Relaxed surfaces of Cu2TiAl (Fm-3m)

Miller indices refer to the conventional cell with roughly a = 6.0 Å. A slab's termination, or an adsorbate's site, needn't be the most stable one. Unless it was free, the lattice is the bulk crystal's, which may come from another functional.

A (110) slab (4 Al, 8 Cu and 4 Ti atoms), relaxed in RPBE:
16
Lattice="4.3059 0 0 0 6.0894 0 0 0 21.1588" pbc="T T F"
Cu 2.153 1.488 7.346
Al 0 3.045 7.345
Cu 2.153 4.601 7.346
Ti 0 0 7.385
Al 2.153 0 9.499
Cu 0 1.507 9.519
Ti 2.153 3.045 9.479
Cu 0 4.583 9.519
Cu 2.153 1.538 11.639
Cu 2.153 4.551 11.639
Ti 0 0 11.68
Al 0 3.045 11.66
Al 2.153 0 13.814
Cu 0 1.556 13.812
Ti 2.153 3.045 13.773
Cu 0 4.533 13.812

A (110) slab with OH added as an adsorbate (8 Al, 16 Cu, 1 H, 1 O and 8 Ti atoms), relaxed in RPBE with the first 16 atoms held:
34
Lattice="4.3059 6.0894 0 -4.3059 6.0894 0 0 0 21.1588" pbc="T T F"
Ti 0 0 6.135
Al 0 3.045 6.095
Cu -2.153 4.601 6.096
Cu 2.153 4.601 6.096
Ti 0 6.089 6.135
Cu -2.153 7.578 6.096
Cu 2.153 7.578 6.096
Al 0 9.134 6.095
Ti -2.153 3.045 8.229
Ti 2.153 3.045 8.229
Al -2.153 6.089 8.249
Al 2.153 6.089 8.249
Cu 0 1.507 8.269
Cu 0 4.583 8.269
Cu 0 7.596 8.269
Cu 0 10.672 8.269
Cu -2.157 4.538 10.339
Cu 2.149 7.641 10.339
Al 0.009 3.045 10.406
Ti -0.005 6.09 10.414
Ti 4.301 6.088 10.414
Al -0.015 9.134 10.402
Cu 2.148 4.507 10.486
Cu -2.158 7.671 10.486
Cu 0.011 1.529 12.51
Cu 0.01 4.56 12.51
Al -2.158 6.002 12.514
Al 2.148 6.178 12.514
Cu -0.022 7.628 12.509
Ti 2.149 9.134 12.475
Cu -0.022 10.641 12.509
Ti 2.14 3.045 12.932
O 2.065 3.044 14.729
H 1.629 3.045 15.59

A (110) slab with OH added as an adsorbate (8 Al, 16 Cu, 1 H, 1 O and 8 Ti atoms), relaxed in RPBE with the first 16 atoms held:
34
Lattice="4.3059 6.0894 0 -4.3059 6.0894 0 0 0 21.1588" pbc="T T F"
Ti 0 0 6.135
Al 0 3.045 6.095
Cu -2.153 4.601 6.096
Cu 2.153 4.601 6.096
Ti 0 6.089 6.135
Cu -2.153 7.578 6.096
Cu 2.153 7.578 6.096
Al 0 9.134 6.095
Ti -2.153 3.045 8.229
Ti 2.153 3.045 8.229
Al -2.153 6.089 8.249
Al 2.153 6.089 8.249
Cu 0 1.507 8.269
Cu 0 4.583 8.269
Cu 0 7.596 8.269
Cu 0 10.672 8.269
Cu -2.154 7.63 10.326
Al -0.013 3.021 10.386
Cu 2.154 4.553 10.384
Ti -4.293 6.097 10.419
Ti -0.015 6.096 10.436
Cu 2.151 7.646 10.446
Al 0.014 9.11 10.379
Cu -2.156 4.543 10.513
Cu 0.138 4.499 12.42
Cu -0.13 10.58 12.41
Ti -2.148 9.025 12.48
Cu -0.028 1.538 12.559
Al 2.162 6.089 12.572
Cu 0.055 7.652 12.56
Ti -2.144 3.115 12.689
Al -2.135 6.142 12.653
O -2.157 4.706 14.009
H -2.853 4.759 14.688

A (110) slab (8 Al, 16 Cu and 8 Ti atoms), relaxed in RPBE with the first 16 atoms held:
32
Lattice="4.3059 6.0894 0 -4.3059 6.0894 0 0 0 21.1588" pbc="T T F"
Ti 0 0 6.135
Al 0 3.045 6.095
Cu -2.153 4.601 6.096
Cu 2.153 4.601 6.096
Ti 0 6.089 6.135
Cu -2.153 7.578 6.096
Cu 2.153 7.578 6.096
Al 0 9.134 6.095
Ti -2.153 3.045 8.229
Ti 2.153 3.045 8.229
Al -2.153 6.089 8.249
Al 2.153 6.089 8.249
Cu 0 1.507 8.269
Cu 0 4.583 8.269
Cu 0 7.596 8.269
Cu 0 10.672 8.269
Al -0.008 3.045 10.409
Cu -2.161 4.552 10.394
Cu 2.145 4.551 10.391
Ti -0.007 6.089 10.423
Ti 4.298 6.089 10.423
Cu -2.161 7.627 10.391
Cu 2.145 7.627 10.393
Al -0.007 9.134 10.409
Ti 2.141 3.045 12.517
Ti 2.141 9.134 12.521
Cu -0.015 1.554 12.559
Cu -0.015 4.536 12.56
Al -2.165 6.092 12.571
Al 2.14 6.087 12.571
Cu -0.011 7.644 12.559
Cu -0.011 10.624 12.559
